Relaxed structures from a DFT study of the reaction O-W(NtBu)2(NMe2)* + H2O → O-W(NtBu)2(OH)* + HNMe2 (co-reactant's ligand exchange; following O-H* + W(NtBu)2(NMe2)2 → O-W(NtBu)2(NMe2)* + HNMe2; the grafted W is bonded to one O of the surface) on α-cristobalite SiO2(101) with 4.9 single silanols per nm²

They can include metastable forms and reference structures, such as a clean host or a free molecule. Learned potentials proposed many of the starting structures, and made any amorphous part.

A slab (C10H41N3O65Si32W), relaxed in r2SCAN+rVV10 with the first 40 atoms held:
152
Lattice="12.8567 0 0 -2.0524 12.6918 0 0 0 27.5" pbc="T T F"
H 7.08 2.814 6
H 3.353 5.987 6
H -0.375 9.16 6
H 8.755 12.333 6
H 1.73 0.184 6.474
H 10.859 3.357 6.474
H 7.132 6.53 6.474
H 3.405 9.703 6.474
O 5.86 1.102 7.332
O 2.133 4.275 7.332
O 11.262 7.448 7.332
O 7.535 10.621 7.332
Si 6.589 2.542 7.355
Si 2.862 5.715 7.355
Si -0.866 8.888 7.355
Si 8.264 12.061 7.355
Si 2.254 0.294 7.843
O 9.266 0.518 7.774
Si 11.383 3.467 7.843
O 5.539 3.691 7.774
Si 7.656 6.64 7.843
O 1.812 6.864 7.774
Si 3.929 9.813 7.843
O 10.942 10.037 7.774
O 0 2.816 7.898
O 9.129 5.989 7.898
O 5.402 9.162 7.898
O 1.675 12.335 7.898
Si 5.232 0.017 8.345
O 2.383 1.84 8.29
Si 1.505 3.19 8.345
O 11.512 5.013 8.29
Si 10.634 6.363 8.345
O 7.785 8.186 8.29
Si 6.907 9.536 8.345
O 4.058 11.358 8.29
O 7.806 2.577 8.414
O 4.078 5.75 8.414
O 0.351 8.923 8.414
O 9.48 12.096 8.414
Si 9.102 1.719 8.849
Si 5.381 4.895 8.844
O 10.409 2.67 8.865
O 6.68 5.851 8.863
Si 1.649 8.064 8.854
O 2.952 9.02 8.865
Si 10.776 11.24 8.857
O -0.771 12.187 8.865
O 5.257 0.612 9.847
O 1.547 3.791 9.844
O 10.686 7.011 9.818
O 6.922 10.193 9.818
O 8.859 1.159 10.34
O 5.209 4.312 10.338
O 1.457 7.48 10.35
O 10.546 10.699 10.364
O 9.271 5.284 11.188
O 5.452 8.523 11.192
Si 4.628 0.382 11.313
O 0.15 2.077 11.269
Si 0.904 3.506 11.296
Si 10.025 6.714 11.251
Si 6.255 9.93 11.259
O 1.757 11.677 11.332
O 3.646 1.622 11.645
O -0.135 4.701 11.629
O 8.973 7.888 11.593
O 5.251 11.129 11.645
Si 9.41 1.331 11.852
Si 5.721 4.554 11.853
Si 1.937 7.664 11.886
Si 11.042 10.837 11.9
O 10.872 0.671 11.957
O -0.342 10.194 12.039
O 7.184 3.925 12.099
O 3.419 7.061 12.107
O 5.841 6.124 12.203
O 9.561 2.889 12.264
Si 8.736 4.271 12.343
Si 4.961 7.472 12.328
O 2.031 9.222 12.294
O 5.786 0.394 12.442
Si 12.376 1.077 12.392
O 2.06 3.548 12.435
O 11.182 6.723 12.381
O 7.429 9.891 12.371
Si 1.183 10.597 12.398
O -1.705 12.372 12.401
Si 8.734 9.015 12.73
O 8.384 0.577 12.843
Si 3.435 2.767 12.765
O 4.667 3.808 12.817
Si -0.364 5.844 12.751
O 0.903 6.848 12.831
O 10.011 10.001 12.837
Si 5.079 12.252 12.808
O 12.405 1.85 13.805
O 8.947 5.001 13.791
O 5.157 8.151 13.794
O 1.316 11.215 13.88
H 6.066 8.247 14.108
O 8.397 8.277 14.147
O 3.263 2.104 14.245
H 9.843 4.95 14.152
O -0.701 5.139 14.182
H 8.612 7.337 14.203
H -0.454 4.208 14.27
O 4.969 11.588 14.278
H 4.492 10.756 14.358
H 3.841 1.367 14.472
H 0.058 1.508 14.587
H 10.912 8.441 14.768
H 3.092 7.319 14.909
H -0.259 8.049 15.143
H 1.83 1.853 15.325
C -1.155 8.542 15.517
H 9.975 10.594 15.494
H 1.601 6.723 15.663
W 0.897 10.653 15.692
O 1.125 1.397 15.82
N -0.903 9.956 15.78
C 2.624 7.051 15.854
H 1.595 0.597 16.128
H 4.583 8.962 16.173
N 1.928 9.339 16.208
H 3.179 6.214 16.286
C 10.757 10.633 16.259
H 11.376 8.035 16.434
H 10.964 11.674 16.494
H 4.948 1.277 16.773
C 2.645 8.244 16.816
N 0.982 12.08 16.756
H 3.379 2.055 17.07
C 4.089 8.667 17.099
H 10.376 10.136 17.16
C 4.148 1.417 17.504
H 4.644 7.832 17.531
H 4.116 9.502 17.797
H 3.435 11.757 17.849
C 3.57 0.062 17.927
H 0.901 7.582 17.919
C 1.936 7.865 18.12
H 4.569 1.932 18.371
H 1.633 0.876 18.481
H 2.442 7.018 18.588
C 2.622 11.909 18.561
H 1.938 8.701 18.82
C 2.423 0.267 18.923
H 2.233 10.934 18.854
H -0.05 11.995 19.215
H 3.02 12.409 19.446
H 2.789 0.774 19.818

A slab (C10H41N3O65Si32W), relaxed in r2SCAN+rVV10 with the first 40 atoms held:
152
Lattice="12.8567 0 0 -2.0524 12.6918 0 0 0 27.5" pbc="T T F"
H 7.08 2.814 6
H 3.353 5.987 6
H -0.375 9.16 6
H 8.755 12.333 6
H 1.73 0.184 6.474
H 10.859 3.357 6.474
H 7.132 6.53 6.474
H 3.405 9.703 6.474
O 5.86 1.102 7.332
O 2.133 4.275 7.332
O 11.262 7.448 7.332
O 7.535 10.621 7.332
Si 6.589 2.542 7.355
Si 2.862 5.715 7.355
Si -0.866 8.888 7.355
Si 8.264 12.061 7.355
Si 2.254 0.294 7.843
O 9.266 0.518 7.774
Si 11.383 3.467 7.843
O 5.539 3.691 7.774
Si 7.656 6.64 7.843
O 1.812 6.864 7.774
Si 3.929 9.813 7.843
O 10.942 10.037 7.774
O 0 2.816 7.898
O 9.129 5.989 7.898
O 5.402 9.162 7.898
O 1.675 12.335 7.898
Si 5.232 0.017 8.345
O 2.383 1.84 8.29
Si 1.505 3.19 8.345
O 11.512 5.013 8.29
Si 10.634 6.363 8.345
O 7.785 8.186 8.29
Si 6.907 9.536 8.345
O 4.058 11.358 8.29
O 7.806 2.577 8.414
O 4.078 5.75 8.414
O 0.351 8.923 8.414
O 9.48 12.096 8.414
Si 9.099 1.719 8.843
Si 5.38 4.892 8.843
O 10.409 2.667 8.866
O 6.679 5.851 8.864
Si 1.65 8.064 8.858
O 2.952 9.019 8.864
Si 10.777 11.241 8.852
O -0.772 12.19 8.866
O 5.259 0.623 9.846
O 1.565 3.802 9.838
O 10.684 7.007 9.822
O 6.915 10.19 9.823
O 8.833 1.146 10.323
O 5.214 4.271 10.323
O 1.459 7.49 10.359
O 10.557 10.694 10.358
O 0.14 2.082 11.21
O 9.283 5.283 11.206
O 5.487 8.501 11.202
Si 4.642 0.353 11.312
Si 0.913 3.504 11.28
Si 10.043 6.711 11.266
Si 6.273 9.916 11.278
O 1.794 11.633 11.277
O -0.12 4.695 11.624
O 9.006 7.89 11.63
O 3.63 1.562 11.684
O 5.263 11.098 11.699
Si 9.402 1.312 11.823
Si 5.739 4.506 11.833
O 10.867 0.641 11.884
Si 1.954 7.651 11.897
Si 11.056 10.84 11.888
O 7.205 3.885 12.084
O 3.439 7.05 12.093
O -0.323 10.224 12.057
O 9.59 2.868 12.228
O 5.853 6.077 12.157
Si 12.352 1.085 12.319
Si 8.755 4.244 12.339
Si 4.989 7.432 12.317
O 2.031 9.204 12.331
O 5.792 0.362 12.448
O 2.061 3.504 12.427
O 11.211 6.717 12.385
O 7.461 9.888 12.375
Si 1.218 10.597 12.386
O -1.701 12.389 12.378
O 8.398 0.567 12.83
Si 3.439 2.738 12.776
O 4.692 3.753 12.806
Si -0.343 5.829 12.759
O 0.936 6.815 12.844
Si 8.765 9.025 12.758
O 10.042 10.018 12.846
Si 5.09 12.238 12.846
O 12.38 1.858 13.745
O 8.967 4.932 13.805
O 5.213 8.046 13.799
O 1.376 11.303 13.824
H 9.871 4.893 14.148
H 6.129 8.147 14.093
H -0.449 4.161 14.231
O -0.695 5.094 14.171
O 8.424 8.314 14.184
O 3.242 2.133 14.283
H 8.737 7.41 14.302
O 5.025 11.671 14.346
H -0.801 12.456 14.316
H 0.038 1.377 14.438
H 3.98 1.668 14.696
H -1.117 8.748 14.724
H 4.349 11.071 14.714
H 1.984 1.008 14.814
O 1.278 0.377 15.063
H 3.569 7.683 15.471
H -0.037 7.748 15.714
C -0.96 8.331 15.721
H 10.523 10.695 15.729
W 1.589 11.141 15.741
H 5.579 9.319 15.816
H 11.066 7.659 15.95
N 3.091 10.26 16.091
H 6.003 0.233 16.239
N 0.212 10.319 16.422
C 3.285 7.865 16.505
H 2.201 7.772 16.599
N 3.927 0.164 16.654
C 10.679 10.281 16.726
H 5.291 1.764 16.788
C 5.244 9.425 16.845
C -0.888 9.453 16.764
C 5.272 0.674 16.916
C 3.724 9.263 16.943
H 9.822 9.652 16.972
H 3.754 7.106 17.136
H 5.542 10.414 17.197
H 2.919 1.892 17.315
H 1.962 0.402 17.363
H 10.731 11.105 17.439
C 2.952 0.815 17.522
H 5.744 8.672 17.458
H 5.576 0.46 17.949
H 0.223 8.245 18.183
C -0.673 8.867 18.161
H 11.329 8.248 18.443
C 3.287 9.519 18.39
H 2.203 9.438 18.48
H 3.237 0.686 18.574
H 3.587 10.52 18.706
H -0.563 9.664 18.897
H 3.751 8.791 19.06

A slab (C10H41N3O65Si32W), relaxed in r2SCAN+rVV10 with the first 40 atoms held:
152
Lattice="12.8567 0 0 -2.0524 12.6918 0 0 0 27.5" pbc="T T F"
H 7.08 2.814 6
H 3.353 5.987 6
H -0.375 9.16 6
H 8.755 12.333 6
H 1.73 0.184 6.474
H 10.859 3.357 6.474
H 7.132 6.53 6.474
H 3.405 9.703 6.474
O 5.86 1.102 7.332
O 2.133 4.275 7.332
O 11.262 7.448 7.332
O 7.535 10.621 7.332
Si 6.589 2.542 7.355
Si 2.862 5.715 7.355
Si -0.866 8.888 7.355
Si 8.264 12.061 7.355
Si 2.254 0.294 7.843
O 9.266 0.518 7.774
Si 11.383 3.467 7.843
O 5.539 3.691 7.774
Si 7.656 6.64 7.843
O 1.812 6.864 7.774
Si 3.929 9.813 7.843
O 10.942 10.037 7.774
O 0 2.816 7.898
O 9.129 5.989 7.898
O 5.402 9.162 7.898
O 1.675 12.335 7.898
Si 5.232 0.017 8.345
O 2.383 1.84 8.29
Si 1.505 3.19 8.345
O 11.512 5.013 8.29
Si 10.634 6.363 8.345
O 7.785 8.186 8.29
Si 6.907 9.536 8.345
O 4.058 11.358 8.29
O 7.806 2.577 8.414
O 4.078 5.75 8.414
O 0.351 8.923 8.414
O 9.48 12.096 8.414
Si 9.101 1.718 8.848
O 10.41 2.668 8.867
Si 5.382 4.893 8.851
O 6.681 5.85 8.864
Si 1.651 8.066 8.852
O 2.954 9.02 8.864
Si 10.774 11.237 8.851
O -0.776 12.19 8.866
O 5.255 0.67 9.827
O 1.499 3.778 9.85
O 10.687 7.014 9.817
O 6.955 10.179 9.821
O 8.855 1.141 10.331
O 10.538 10.654 10.338
O 5.221 4.32 10.355
O 1.478 7.489 10.353
O 9.357 5.248 11.213
O 5.56 8.453 11.207
O 1.792 11.654 11.175
Si 4.643 0.369 11.291
Si 0.932 3.555 11.343
Si 10.058 6.706 11.264
Si 6.319 9.883 11.266
O 0.183 2.129 11.46
O 8.978 7.85 11.625
O 5.275 11.052 11.635
O 3.637 1.553 11.739
O -0.081 4.759 11.709
Si 9.432 1.278 11.836
O 10.894 0.605 11.897
Si 5.767 4.51 11.869
Si 1.989 7.696 11.876
Si 11.08 10.799 11.854
O -0.295 10.164 11.951
O 7.247 3.908 12.072
O 3.464 7.076 12.096
O 9.6 2.829 12.264
Si 8.801 4.226 12.348
O 5.853 6.069 12.281
O 2.105 9.26 12.264
Si 1.221 10.613 12.277
O -1.66 12.339 12.317
O 5.818 0.331 12.398
Si 12.371 1.006 12.427
O 2.164 3.632 12.39
O 11.22 6.772 12.383
Si 5.01 7.441 12.35
O 7.491 9.888 12.38
O 8.41 0.512 12.825
Si 3.458 2.754 12.808
O 4.765 3.702 12.844
Si -0.319 5.933 12.804
Si 8.788 9 12.75
O 10.086 9.963 12.828
Si 5.1 12.189 12.778
O 0.96 6.922 12.852
O 1.337 11.353 13.697
O 9.012 4.924 13.81
O 5.188 8.152 13.81
O 12.239 1.491 13.955
H 6.096 8.21 14.139
H 9.918 4.894 14.153
O 8.446 8.3 14.184
O 4.961 11.507 14.244
O 3.109 2.242 14.307
O -0.676 5.326 14.262
H 8.735 7.387 14.291
H 4.674 10.588 14.27
H -0.048 2.157 14.379
H -0.051 4.69 14.659
H 3.608 1.551 14.835
H 1.79 3.002 15.012
H 2.91 7.92 15.078
H 6.744 1.222 15.15
H 5.648 2.617 15.187
O 0.906 3.346 15.3
W 1.425 11.572 15.584
H 10.704 10.732 15.661
C 6.212 1.913 15.802
H 1.295 7.713 15.778
H -0.727 9.693 15.76
N 4.279 0.428 15.997
C 2.359 7.789 16.009
H 0.116 0.448 16.242
H 0.851 3.194 16.247
C -1.238 10.536 16.231
N -0.389 11.721 16.236
H 4.683 9.235 16.322
N 2.168 10.169 16.316
H 6.951 2.48 16.373
H 2.684 6.852 16.468
C 1 0.177 16.829
C 5.294 1.142 16.758
H 1.688 1.02 16.858
H 4.585 12.156 16.928
C 2.628 8.965 16.955
H 3.956 2.822 17.082
C 4.127 9.072 17.246
H -1.516 10.247 17.252
C 6.12 0.163 17.587
C 4.556 2.127 17.674
H 4.487 8.148 17.703
H 4.33 9.9 17.926
H -1.373 12.64 17.854
H 0.781 8.704 18.06
H 6.863 0.702 18.18
H 5.273 2.708 18.259
C 1.85 8.784 18.263
H 3.423 12.286 18.262
H 3.899 1.589 18.361
H 2.177 7.876 18.775
H 2.015 9.636 18.924

A slab (C10H39N3O64Si32W), relaxed in r2SCAN+rVV10 with the first 40 atoms held:
149
Lattice="12.8567 0 0 -2.0524 12.6918 0 0 0 27.5" pbc="T T F"
H 7.08 2.814 6
H 3.353 5.987 6
H -0.375 9.16 6
H 8.755 12.333 6
H 1.73 0.184 6.474
H 10.859 3.357 6.474
H 7.132 6.53 6.474
H 3.405 9.703 6.474
O 5.86 1.102 7.332
O 2.133 4.275 7.332
O 11.262 7.448 7.332
O 7.535 10.621 7.332
Si 6.589 2.542 7.355
Si 2.862 5.715 7.355
Si -0.866 8.888 7.355
Si 8.264 12.061 7.355
Si 2.254 0.294 7.843
O 9.266 0.518 7.774
Si 11.383 3.467 7.843
O 5.539 3.691 7.774
Si 7.656 6.64 7.843
O 1.812 6.864 7.774
Si 3.929 9.813 7.843
O 10.942 10.037 7.774
O 0 2.816 7.898
O 9.129 5.989 7.898
O 5.402 9.162 7.898
O 1.675 12.335 7.898
Si 5.232 0.017 8.345
O 2.383 1.84 8.29
Si 1.505 3.19 8.345
O 11.512 5.013 8.29
Si 10.634 6.363 8.345
O 7.785 8.186 8.29
Si 6.907 9.536 8.345
O 4.058 11.358 8.29
O 7.806 2.577 8.414
O 4.078 5.75 8.414
O 0.351 8.923 8.414
O 9.48 12.096 8.414
Si 10.774 11.238 8.848
Si 9.108 1.72 8.854
O 10.408 2.678 8.863
Si 5.377 4.891 8.855
O 6.68 5.847 8.864
Si 1.65 8.065 8.853
O 2.954 9.019 8.865
O -0.775 12.188 8.867
O 5.246 0.66 9.83
O 1.523 3.838 9.817
O 10.67 7.002 9.824
O 6.932 10.167 9.828
O 10.521 10.659 10.333
O 8.949 1.15 10.357
O 5.188 4.319 10.356
O 1.456 7.492 10.352
O 0.124 2.125 11.236
O 9.216 5.319 11.217
O 1.77 11.648 11.187
Si 4.605 0.377 11.287
Si 0.877 3.56 11.262
Si 10 6.735 11.26
O 5.505 8.485 11.252
Si 6.281 9.909 11.277
O -0.163 4.745 11.617
O 8.976 7.932 11.603
O 5.26 11.106 11.624
O 3.587 1.566 11.692
Si 11.058 10.827 11.848
Si 9.425 1.357 11.893
Si 5.67 4.51 11.892
Si 1.934 7.685 11.887
O -0.33 10.175 11.965
O 7.149 3.907 12.122
O 3.408 7.076 12.119
O 10.899 0.752 12.158
O 9.536 2.922 12.28
O 5.782 6.073 12.287
O 2.044 9.246 12.293
Si 1.189 10.617 12.296
O -1.653 12.382 12.26
O 5.772 0.355 12.405
Si 12.459 1.09 12.379
O 2.051 3.602 12.365
Si 8.692 4.293 12.365
O 11.154 6.744 12.395
Si 4.952 7.453 12.379
O 7.452 9.924 12.393
Si -0.38 5.883 12.749
O 8.364 0.581 12.828
Si 3.349 2.732 12.797
O 4.64 3.712 12.849
O 0.889 6.882 12.829
Si 8.763 9.053 12.753
O 10.043 10.041 12.839
Si 5.072 12.236 12.775
O 1.304 11.363 13.71
O -0.13 1.764 13.84
O 8.904 5.007 13.82
O 5.117 8.139 13.848
H 0.801 1.788 14.118
O 2.918 2.148 14.241
H 9.806 4.96 14.168
O -0.718 5.181 14.182
H 6.022 8.239 14.174
O 8.447 8.326 14.177
O 4.974 11.559 14.245
H -0.33 4.315 14.345
H 8.694 7.396 14.252
H 4.544 10.7 14.312
H 3.471 1.539 14.799
H 6.637 1.284 15.147
H 2.797 7.933 15.123
H 5.51 2.654 15.19
W 1.338 11.594 15.604
C 6.096 1.967 15.802
H 10.595 10.764 15.75
H 1.2 7.71 15.862
H -0.836 9.729 15.884
N 4.21 0.434 16.014
C 2.268 7.803 16.068
H -0.015 0.469 16.237
N -0.484 11.782 16.225
H 4.58 9.267 16.316
C -1.335 10.6 16.311
H 6.826 2.553 16.364
N 2.053 10.184 16.351
H 2.615 6.875 16.529
H 1.571 1.138 16.676
C 0.92 0.271 16.772
C 5.204 1.179 16.767
H 4.542 12.229 16.943
C 2.541 8.993 16.996
H 3.817 2.819 17.085
C 4.044 9.12 17.255
H -1.593 10.378 17.354
C 6.058 0.224 17.599
C 4.443 2.149 17.679
H 4.422 8.209 17.723
H 0.681 0.123 17.833
H 4.252 9.964 17.912
H 0.719 8.725 18.14
H 6.784 0.784 18.192
H 5.146 2.754 18.255
C 1.791 8.818 18.32
H 3.375 12.333 18.274
H 3.805 1.599 18.373
H 2.138 7.92 18.836
H 1.96 9.68 18.968

A slab (C8H34N2O65Si32W), relaxed in r2SCAN+rVV10 with the first 40 atoms held:
142
Lattice="12.8567 0 0 -2.0524 12.6918 0 0 0 27.5" pbc="T T F"
H 7.08 2.814 6
H 3.353 5.987 6
H -0.375 9.16 6
H 8.755 12.333 6
H 1.73 0.184 6.474
H 10.859 3.357 6.474
H 7.132 6.53 6.474
H 3.405 9.703 6.474
O 5.86 1.102 7.332
O 2.133 4.275 7.332
O 11.262 7.448 7.332
O 7.535 10.621 7.332
Si 6.589 2.542 7.355
Si 2.862 5.715 7.355
Si -0.866 8.888 7.355
Si 8.264 12.061 7.355
Si 2.254 0.294 7.843
O 9.266 0.518 7.774
Si 11.383 3.467 7.843
O 5.539 3.691 7.774
Si 7.656 6.64 7.843
O 1.812 6.864 7.774
Si 3.929 9.813 7.843
O 10.942 10.037 7.774
O 0 2.816 7.898
O 9.129 5.989 7.898
O 5.402 9.162 7.898
O 1.675 12.335 7.898
Si 5.232 0.017 8.345
O 2.383 1.84 8.29
Si 1.505 3.19 8.345
O 11.512 5.013 8.29
Si 10.634 6.363 8.345
O 7.785 8.186 8.29
Si 6.907 9.536 8.345
O 4.058 11.358 8.29
O 7.806 2.577 8.414
O 4.078 5.75 8.414
O 0.351 8.923 8.414
O 9.48 12.096 8.414
Si 10.774 11.237 8.848
Si 9.108 1.719 8.855
O 10.407 2.678 8.863
Si 5.378 4.892 8.855
O 6.68 5.847 8.864
Si 1.651 8.066 8.854
O 2.954 9.02 8.864
O -0.775 12.187 8.866
O 5.238 0.649 9.835
O 1.522 3.836 9.819
O 10.664 7 9.825
O 6.941 10.176 9.821
O 10.519 10.659 10.333
O 8.948 1.149 10.358
O 5.19 4.326 10.359
O 1.464 7.504 10.36
O 0.112 2.129 11.238
O 9.212 5.319 11.227
O 5.49 8.494 11.221
O 1.752 11.666 11.235
Si 4.6 0.388 11.298
Si 0.866 3.564 11.261
Si 9.992 6.739 11.262
Si 6.271 9.916 11.258
O -0.172 4.754 11.607
O 8.965 7.936 11.599
O 5.246 11.114 11.589
O 3.593 1.591 11.687
Si 9.415 1.352 11.898
Si 5.666 4.528 11.895
Si 1.928 7.697 11.9
Si 11.041 10.829 11.853
O -0.346 10.178 11.978
O 7.14 3.92 12.137
O 3.408 7.103 12.144
O 10.89 0.756 12.17
O 9.517 2.918 12.285
O 5.78 6.092 12.284
O 2.027 9.256 12.316
Si 1.166 10.621 12.326
O -1.664 12.385 12.258
O 5.77 0.368 12.412
Si 12.451 1.094 12.384
O 2.034 3.606 12.37
Si 8.686 4.295 12.375
O 11.148 6.753 12.394
Si 4.957 7.476 12.37
O 7.43 9.931 12.384
Si -0.388 5.887 12.746
Si 8.74 9.057 12.748
O 8.355 0.564 12.824
Si 3.344 2.752 12.796
O 0.885 6.881 12.831
O 10.02 10.042 12.834
Si 5.059 12.222 12.761
O 4.625 3.744 12.85
O -0.125 1.77 13.843
O 8.906 5.003 13.831
O 5.17 8.193 13.822
O 1.248 11.349 13.76
H 0.812 1.82 14.096
O 2.93 2.154 14.239
H 9.809 4.958 14.175
O -0.729 5.175 14.173
H 6.081 8.21 14.15
O 8.383 8.328 14.16
H 4.803 10.533 14.191
O 4.917 11.49 14.2
H -0.347 4.306 14.333
H 8.706 7.428 14.283
H 3.52 1.567 14.789
H 6.77 1.295 15.003
H 5.628 2.651 15.03
H 2.869 8.09 15.111
C 6.227 1.981 15.649
W 1.367 11.654 15.626
N 4.333 0.465 15.917
H 1.282 7.81 15.855
C 2.35 7.917 16.055
H 6.957 2.586 16.192
H 4.624 9.454 16.327
N 2.066 10.272 16.414
O -0.362 11.874 16.378
H 1.354 0.068 16.541
H 2.722 6.984 16.483
C 5.354 1.207 16.642
H 4.669 12.238 16.797
H 3.992 2.865 16.981
C 2.605 9.081 17.02
C 4.106 9.243 17.263
C 6.22 0.252 17.459
C 4.624 2.192 17.564
H 4.514 8.321 17.681
H 6.976 0.811 18.015
H 4.302 10.058 17.959
H 5.347 2.792 18.12
H 0.801 8.744 18.174
H 3.554 12.386 18.168
H 3.996 1.654 18.277
C 1.873 8.847 18.345
H 2.242 7.936 18.82
H 2.036 9.686 19.024

A slab (C8H34N2O65Si32W), relaxed in r2SCAN+rVV10 with the first 40 atoms held:
142
Lattice="12.8567 0 0 -2.0524 12.6918 0 0 0 27.5" pbc="T T F"
H 7.08 2.814 6
H 3.353 5.987 6
H -0.375 9.16 6
H 8.755 12.333 6
H 1.73 0.184 6.474
H 10.859 3.357 6.474
H 7.132 6.53 6.474
H 3.405 9.703 6.474
O 5.86 1.102 7.332
O 2.133 4.275 7.332
O 11.262 7.448 7.332
O 7.535 10.621 7.332
Si 6.589 2.542 7.355
Si 2.862 5.715 7.355
Si -0.866 8.888 7.355
Si 8.264 12.061 7.355
Si 2.254 0.294 7.843
O 9.266 0.518 7.774
Si 11.383 3.467 7.843
O 5.539 3.691 7.774
Si 7.656 6.64 7.843
O 1.812 6.864 7.774
Si 3.929 9.813 7.843
O 10.942 10.037 7.774
O 0 2.816 7.898
O 9.129 5.989 7.898
O 5.402 9.162 7.898
O 1.675 12.335 7.898
Si 5.232 0.017 8.345
O 2.383 1.84 8.29
Si 1.505 3.19 8.345
O 11.512 5.013 8.29
Si 10.634 6.363 8.345
O 7.785 8.186 8.29
Si 6.907 9.536 8.345
O 4.058 11.358 8.29
O 7.806 2.577 8.414
O 4.078 5.75 8.414
O 0.351 8.923 8.414
O 9.48 12.096 8.414
Si 10.774 11.238 8.849
Si 9.107 1.719 8.854
O 10.408 2.676 8.864
Si 5.378 4.892 8.855
O 6.681 5.847 8.864
Si 1.651 8.066 8.854
O 2.954 9.02 8.864
O -0.774 12.187 8.866
O 5.24 0.65 9.835
O 1.524 3.828 9.822
O 10.667 6.999 9.825
O 6.948 10.173 9.822
O 10.524 10.665 10.338
O 8.93 1.15 10.355
O 5.191 4.329 10.359
O 1.463 7.503 10.359
O 0.117 2.12 11.246
O 9.227 5.305 11.225
O 5.497 8.485 11.215
O 1.756 11.662 11.227
Si 4.603 0.386 11.297
Si 0.875 3.553 11.268
Si 10.001 6.728 11.263
Si 6.276 9.907 11.256
O -0.163 4.745 11.613
O 8.968 7.92 11.604
O 5.249 11.102 11.586
O 3.597 1.586 11.692
Si 9.41 1.341 11.891
Si 5.671 4.525 11.894
Si 1.93 7.693 11.898
Si 11.044 10.83 11.859
O -0.342 10.182 11.987
O 10.886 0.737 12.128
O 7.146 3.919 12.13
O 3.411 7.1 12.138
O 9.518 2.903 12.293
O 5.785 6.089 12.289
O 2.03 9.253 12.315
Si 1.174 10.622 12.323
O -1.666 12.382 12.284
O 5.775 0.359 12.41
Si 12.438 1.089 12.386
O 2.044 3.598 12.377
Si 8.693 4.285 12.374
O 11.157 6.745 12.395
Si 4.96 7.472 12.366
O 7.434 9.917 12.386
Si -0.38 5.878 12.75
Si 8.745 9.045 12.748
O 8.359 0.547 12.824
Si 3.353 2.745 12.807
O 4.634 3.74 12.849
O 0.89 6.877 12.832
O 10.025 10.033 12.836
Si 5.06 12.209 12.759
O -0.197 1.775 13.846
O 8.911 4.999 13.828
O 5.169 8.197 13.817
O 1.27 11.353 13.755
H 0.692 1.704 14.224
H 9.812 4.948 14.176
O -0.719 5.171 14.179
H 6.078 8.203 14.15
O 8.401 8.316 14.165
H 4.835 10.502 14.169
O 4.909 11.464 14.191
O 2.961 2.152 14.253
H -0.346 4.296 14.334
H 8.692 7.402 14.263
H 3.563 1.586 14.805
H 6.832 1.306 14.979
H 5.68 2.652 15.047
H 2.799 8.116 15.069
C 6.293 1.977 15.647
W 1.382 11.685 15.616
H 1.212 7.819 15.802
N 4.408 0.453 15.916
C 2.278 7.922 16.008
H 7.027 2.577 16.188
H 4.55 9.454 16.312
O -0.337 12.098 16.315
H 2.648 6.979 16.416
N 1.994 10.271 16.42
C 5.438 1.181 16.639
H -0.874 11.392 16.685
H 4.748 12.203 16.739
H 4.086 2.834 17.037
C 2.532 9.065 16.998
C 4.034 9.221 17.244
C 6.318 0.21 17.421
C 4.725 2.146 17.594
H 4.441 8.288 17.638
H 7.089 0.758 17.969
H 4.231 10.019 17.959
H 0.73 8.698 18.147
H 3.664 12.339 18.137
H 5.458 2.728 18.156
H 4.102 1.591 18.298
C 1.803 8.803 18.318
H 2.171 7.881 18.772
H 1.967 9.626 19.015
